Relaxed surfaces of SrNi3Ge2 (P63/mmc)

Miller indices refer to the conventional cell with roughly a = 4.0 Å, c = 14.2 Å. A slab's termination, or an adsorbate's site, needn't be the most stable one. Unless it was free, the lattice is the bulk crystal's, which may come from another functional.

A (0001) slab (8 Ge, 12 Ni and 4 Sr atoms), relaxed in r2SCAN:
24
Lattice="4.0193 0 0 0 6.9616 0 0 0 29.6134" pbc="T T F"
Sr 0 0.014 7.95
Ge 0 2.405 9.883
Ge 2.01 5.703 9.862
Ni 2.01 1.15 10.136
Ni 0 4.662 10.354
Ni 0 0.041 11.232
Ni 2.01 3.442 11.23
Ni 2.01 5.784 12.218
Ni 0 2.333 12.275
Ge 2.01 1.15 12.528
Ge 0 4.642 12.676
Sr 0 0 14.796
Sr 2.01 3.48 14.817
Ge 2.01 1.162 16.938
Ge 0 4.631 17.086
Ni 2.01 5.814 17.338
Ni 0 2.304 17.395
Ni 2.01 3.522 18.381
Ni 0 6.923 18.383
Ni 2.01 1.181 19.259
Ni 0 4.631 19.478
Ge 2.01 5.886 19.73
Ge 0 2.222 19.752
Sr 2.01 3.495 21.663

A (0001) slab with O added as an adsorbate (16 Ge, 24 Ni, 1 O and 8 Sr atoms), relaxed in r2SCAN with the first 26 atoms held:
49
Lattice="4.0193 6.9616 0 -4.0193 6.9616 0 0 0 29.6134" pbc="T T F"
Sr 0 0.014 6.7
Sr 0 6.976 6.7
Ge 0 2.405 8.633
Ge -2.01 5.703 8.612
Ge 2.01 5.703 8.612
Ge 0 9.367 8.633
Ni -2.01 8.112 8.886
Ni 2.01 8.112 8.886
Ni 0 4.662 9.104
Ni 0 11.623 9.104
Ni 0 0.041 9.982
Ni 0 7.003 9.982
Ni -2.01 10.404 9.98
Ni 2.01 10.404 9.98
Ni 0 2.333 11.025
Ni -2.01 5.784 10.968
Ni 2.01 5.784 10.968
Ni 0 9.295 11.025
Ge -2.01 8.112 11.278
Ge 2.01 8.112 11.278
Ge 0 4.642 11.426
Ge 0 11.604 11.426
Sr 0 0 13.546
Sr 0 6.961 13.546
Sr -2.01 3.48 13.567
Sr 2.01 3.48 13.567
Ge -2.002 8.121 15.71
Ge 2.002 8.121 15.71
Ge 0.001 4.644 15.763
Ge 0.001 11.601 15.799
Ni 0 2.314 16.057
Ni -2.006 5.809 16.119
Ni 2.008 5.809 16.119
Ni 0 9.275 16.169
Ni -2.001 3.496 17.124
Ni 2.002 3.496 17.124
Ni 0.001 6.943 17.149
Ni 0.001 13.913 17.139
Ni -1.993 8.133 18.038
Ni 1.996 8.132 18.038
Ni 0 4.643 18.113
Ni 0.001 11.588 18.152
Ge 0.001 2.27 18.399
Ge -2.013 5.847 18.499
Ge 2.014 5.846 18.499
Ge 0.002 9.238 18.539
Sr -1.844 3.463 20.716
Sr 1.846 3.461 20.716
O 0.001 3.411 21.783

A (0001) slab with O added as an adsorbate (16 Ge, 24 Ni, 1 O and 8 Sr atoms), relaxed in r2SCAN with the first 26 atoms held:
49
Lattice="4.0193 6.9616 0 -4.0193 6.9616 0 0 0 29.6134" pbc="T T F"
Sr 0 0.014 6.7
Sr 0 6.976 6.7
Ge 0 2.405 8.633
Ge -2.01 5.703 8.612
Ge 2.01 5.703 8.612
Ge 0 9.367 8.633
Ni -2.01 8.112 8.886
Ni 2.01 8.112 8.886
Ni 0 4.662 9.104
Ni 0 11.623 9.104
Ni 0 0.041 9.982
Ni 0 7.003 9.982
Ni -2.01 10.404 9.98
Ni 2.01 10.404 9.98
Ni 0 2.333 11.025
Ni -2.01 5.784 10.968
Ni 2.01 5.784 10.968
Ni 0 9.295 11.025
Ge -2.01 8.112 11.278
Ge 2.01 8.112 11.278
Ge 0 4.642 11.426
Ge 0 11.604 11.426
Sr 0 0 13.546
Sr 0 6.961 13.546
Sr -2.01 3.48 13.567
Sr 2.01 3.48 13.567
Ge -2.016 8.122 15.688
Ge 2.018 8.12 15.687
Ge 0.002 4.649 15.772
Ge 0.002 11.592 15.847
Ni -2.01 5.812 16.099
Ni 2.015 5.81 16.098
Ni 0.002 9.257 16.117
Ni 0.001 2.326 16.154
Ni 0.004 6.931 17.117
Ni -1.989 10.466 17.179
Ni 1.993 10.468 17.179
Ni 0.002 13.889 17.208
Ni -1.991 8.13 18.005
Ni 1.999 8.132 18.005
Ni 0.003 4.6 18.111
Ni 0.002 11.61 18.224
Ge -1.973 5.865 18.49
Ge 1.978 5.867 18.489
Ge 0.003 9.206 18.482
Ge 0.005 2.164 18.563
O 0.005 2.403 20.459
Sr -1.99 3.459 20.465
Sr 1.997 3.463 20.465

A (0001) slab with O added as an adsorbate (16 Ge, 24 Ni, 1 O and 8 Sr atoms), relaxed in r2SCAN with the first 26 atoms held:
49
Lattice="4.0193 6.9616 0 -4.0193 6.9616 0 0 0 29.6134" pbc="T T F"
Sr 0 0.014 6.7
Sr 0 6.976 6.7
Ge 0 2.405 8.633
Ge -2.01 5.703 8.612
Ge 2.01 5.703 8.612
Ge 0 9.367 8.633
Ni -2.01 8.112 8.886
Ni 2.01 8.112 8.886
Ni 0 4.662 9.104
Ni 0 11.623 9.104
Ni 0 0.041 9.982
Ni 0 7.003 9.982
Ni -2.01 10.404 9.98
Ni 2.01 10.404 9.98
Ni 0 2.333 11.025
Ni -2.01 5.784 10.968
Ni 2.01 5.784 10.968
Ni 0 9.295 11.025
Ge -2.01 8.112 11.278
Ge 2.01 8.112 11.278
Ge 0 4.642 11.426
Ge 0 11.604 11.426
Sr 0 0 13.546
Sr 0 6.961 13.546
Sr -2.01 3.48 13.567
Sr 2.01 3.48 13.567
Ge -2.017 8.122 15.677
Ge 2.017 8.122 15.677
Ge 0 4.629 15.813
Ni -2.003 5.814 16.04
Ni 2.003 5.814 16.04
Ni 0 9.254 16.039
Ge 0 11.597 16.009
Ni 0 2.308 16.152
Ni 0 6.927 17.06
Ni -1.967 10.492 17.166
Ni 1.967 10.492 17.166
Ni 0 13.849 17.18
Ni -2.023 8.14 18.022
Ni 2.023 8.14 18.022
Ni 0 4.592 18.222
Ge -1.94 5.882 18.414
Ge 1.94 5.882 18.414
Ge 0 9.165 18.366
Ge 0 2.229 18.474
Ni 0 11.621 18.529
Sr -1.963 10.445 20.486
Sr 1.963 10.445 20.486
O 0 11.431 20.521
